Relaxed point defects in SnGeS3 (P21/c)

Each is one defect in a periodic cell, named by the atoms that it adds and removes. Nearby atoms may have rearranged, and its site needn't be the most stable one. Unless it was free, the lattice is the bulk crystal's, which may come from another functional.

One S vacancy (Ge12S35Sn12), relaxed in HSE06+D3(BJ):
59
Lattice="-8.9132 0 6.5846 1.7877 9.9313 -6.5714 -5.3377 -9.9313 -6.5582" pbc="T T T"
Sn -3.104 0.88 -11.416
S -3.995 -1.832 -10.248
S -4.874 1.909 -9.433
Sn -5.794 -0.897 -8.323
Sn -3.905 4.042 -8.176
S -8.517 -2.975 -7.641
S -10.668 0.037 -7.176
S -3.571 0.054 -7.191
S -4.926 -3.077 -6.946
Ge -7.593 1.972 -6.558
Ge -10.194 -2.01 -6.519
Ge -3.072 -1.994 -6.538
S -5.775 -6.814 -6.148
S -5.742 3.04 -6.119
S -7.135 -0.078 -5.915
S -9.267 2.939 -5.414
S -2.184 3.042 -5.383
Sn -6.694 -4.068 -4.966
Sn 0.363 5.869 -4.994
Sn -4.878 0.794 -4.844
S -2.255 7.851 -4.493
S -9.431 -2.017 -4.405
S -2.306 -1.998 -4.428
S -11.6 -4.997 -3.888
S -4.438 -5.013 -3.922
S -4.415 4.936 -3.833
S -5.827 -1.935 -3.573
Ge -8.512 2.969 -3.306
Ge -1.439 2.983 -3.253
Ge -8.509 -6.89 -3.23
Ge -11.09 -2.966 -3.227
Ge -3.921 -2.975 -3.206
Ge -3.836 6.989 -3.234
S -6.694 1.846 -2.808
S -7.944 5.032 -2.781
S -0.898 5.019 -2.61
S -7.97 -4.859 -2.544
S -10.159 -7.897 -2.099
S -10.182 2.078 -2.095
S -3.117 2.072 -2.077
Sn -7.621 -0.487 -1.881
Sn -12.915 -5.863 -1.538
Sn -5.799 4.264 -1.412
S -10.329 -2.949 -1.113
S -3.184 -2.883 -1.135
S -5.47 -0.233 -0.511
S -6.7 6.836 -0.412
Ge -5.216 -2.515 0.021
Ge -2.287 2.037 0.015
Ge -9.424 2.101 0.046
S -7.583 3.187 0.433
S -8.954 0.038 0.61
S -1.779 -0.015 0.623
S -3.927 3.01 1.201
Sn -8.351 -4.096 1.562
Sn -6.633 0.746 1.69
S -7.476 -1.834 2.865
S -8.52 1.86 3.699
Sn -9.37 -0.776 4.82
